Relaxed surfaces of Nb2TiMo (F-43m)

Miller indices refer to the conventional cell with roughly a = 6.5 Å. A slab's termination, or an adsorbate's site, needn't be the most stable one. Unless it was free, the lattice is the bulk crystal's, which may come from another functional.

A (110) slab (4 Mo, 8 Nb and 4 Ti atoms), relaxed in r2SCAN:
16
Lattice="4.5732 0 0 0 6.4674 0 0 0 21.6398" pbc="T T F"
Nb 2.287 1.616 7.372
Nb 0 0.023 7.523
Ti 0 3.229 7.457
Mo 2.287 4.859 7.623
Mo 0 1.599 9.642
Nb 0 4.862 9.645
Ti 2.287 0.011 9.68
Nb 2.287 3.204 9.689
Nb 2.287 1.628 11.995
Ti 0 3.244 11.96
Mo 2.287 4.832 11.997
Nb 0 6.438 11.95
Mo 0 1.625 14.017
Nb 2.287 3.257 14.117
Ti 2.287 6.463 14.183
Nb 0 4.85 14.268

A (110) slab with F added as an adsorbate (1 F, 8 Mo, 16 Nb and 8 Ti atoms), relaxed in r2SCAN with the first 16 atoms held:
33
Lattice="4.5732 6.4674 0 -4.5732 6.4674 0 0 0 21.6398" pbc="T T F"
Nb -2.287 8.083 6.122
Nb 2.287 8.083 6.122
Ti 0 3.229 6.207
Ti 0 9.696 6.207
Nb 0 0.023 6.273
Nb 0 6.491 6.273
Mo -2.287 4.859 6.373
Mo 2.287 4.859 6.373
Mo 0 1.599 8.392
Nb 0 4.862 8.395
Ti -2.287 6.478 8.43
Ti 2.287 6.478 8.43
Mo 0 8.066 8.392
Nb -2.287 9.671 8.439
Nb 2.287 9.671 8.439
Nb 0 11.329 8.395
Ti -0.007 3.24 10.709
Mo 2.29 4.83 10.749
Nb -0.006 6.439 10.698
Nb -2.291 8.097 10.744
Nb 2.284 8.071 10.724
Ti 0.007 9.704 10.701
Nb -0.004 12.897 10.697
Mo -2.277 4.832 10.782
Mo -0.031 1.647 12.749
Mo -0.029 8.111 12.756
Nb -2.246 3.246 12.915
Nb 2.283 3.236 12.885
Ti 2.285 6.486 12.928
Nb 0.09 4.857 12.993
Ti -2.288 6.454 12.99
Nb -0.067 11.296 13.002
F -2.798 4.996 14.325

A (110) slab with F added as an adsorbate (1 F, 8 Mo, 16 Nb and 8 Ti atoms), relaxed in r2SCAN with the first 16 atoms held:
33
Lattice="4.5732 6.4674 0 -4.5732 6.4674 0 0 0 21.6398" pbc="T T F"
Nb -2.287 8.083 6.122
Nb 2.287 8.083 6.122
Ti 0 3.229 6.207
Ti 0 9.696 6.207
Nb 0 0.023 6.273
Nb 0 6.491 6.273
Mo -2.287 4.859 6.373
Mo 2.287 4.859 6.373
Mo 0 1.599 8.392
Nb 0 4.862 8.395
Ti -2.287 6.478 8.43
Ti 2.287 6.478 8.43
Mo 0 8.066 8.392
Nb -2.287 9.671 8.439
Nb 2.287 9.671 8.439
Nb 0 11.329 8.395
Ti 0 3.224 10.694
Mo -2.299 4.82 10.749
Mo 2.266 4.833 10.741
Nb 0.004 6.438 10.699
Nb -2.287 8.088 10.737
Nb 2.287 8.087 10.743
Ti -0.007 9.711 10.703
Nb 0.001 12.908 10.719
Mo 0.077 1.61 12.846
Mo -0.013 8.117 12.788
Nb 2.238 3.241 12.85
Ti -2.241 6.457 12.917
Nb 2.248 9.684 12.851
Nb -0.036 4.801 13
Ti 2.169 6.449 12.981
Nb -0.021 11.331 13.04
F 3.69 6.459 14.312

A (110) slab with F added as an adsorbate (1 F, 8 Mo, 16 Nb and 8 Ti atoms), relaxed in r2SCAN with the first 16 atoms held:
33
Lattice="4.5732 6.4674 0 -4.5732 6.4674 0 0 0 21.6398" pbc="T T F"
Nb -2.287 8.083 6.122
Nb 2.287 8.083 6.122
Ti 0 3.229 6.207
Ti 0 9.696 6.207
Nb 0 0.023 6.273
Nb 0 6.491 6.273
Mo -2.287 4.859 6.373
Mo 2.287 4.859 6.373
Mo 0 1.599 8.392
Nb 0 4.862 8.395
Ti -2.287 6.478 8.43
Ti 2.287 6.478 8.43
Mo 0 8.066 8.392
Nb -2.287 9.671 8.439
Nb 2.287 9.671 8.439
Nb 0 11.329 8.395
Ti -0.009 3.237 10.708
Nb -0.004 6.43 10.698
Nb -2.287 8.109 10.74
Nb 2.287 8.053 10.713
Ti 0.009 9.705 10.708
Nb 0.004 12.897 10.698
Mo -2.287 4.827 10.771
Mo 2.287 4.829 10.757
Mo 0 1.636 12.755
Mo 0 8.103 12.755
Nb 2.287 3.265 12.894
Ti 2.287 6.461 12.939
Nb 2.287 9.665 12.914
Nb 0.046 4.842 13.003
Ti -2.287 6.474 12.97
Nb -0.046 11.31 13.003
F -2.287 4.963 14.302

A (110) slab with F added as an adsorbate (1 F, 8 Mo, 16 Nb and 8 Ti atoms), relaxed in r2SCAN with the first 16 atoms held:
33
Lattice="4.5732 6.4674 0 -4.5732 6.4674 0 0 0 21.6398" pbc="T T F"
Nb -2.287 8.083 6.122
Nb 2.287 8.083 6.122
Ti 0 3.229 6.207
Ti 0 9.696 6.207
Nb 0 0.023 6.273
Nb 0 6.491 6.273
Mo -2.287 4.859 6.373
Mo 2.287 4.859 6.373
Mo 0 1.599 8.392
Nb 0 4.862 8.395
Ti -2.287 6.478 8.43
Ti 2.287 6.478 8.43
Mo 0 8.066 8.392
Nb -2.287 9.671 8.439
Nb 2.287 9.671 8.439
Nb 0 11.329 8.395
Ti 0 3.245 10.73
Nb 0 6.426 10.707
Nb -2.279 8.079 10.722
Nb 2.279 8.079 10.722
Ti 0 9.682 10.709
Nb 0 12.908 10.709
Mo -2.291 4.821 10.763
Mo 2.291 4.821 10.763
Mo 0 1.636 12.726
Mo 0 8.026 12.758
Nb -2.252 9.685 12.845
Nb 2.252 9.685 12.845
Ti -2.284 6.439 12.931
Ti 2.284 6.439 12.931
Nb 0 11.295 13.016
Nb 0 4.822 13.324
F 0 4.988 15.216
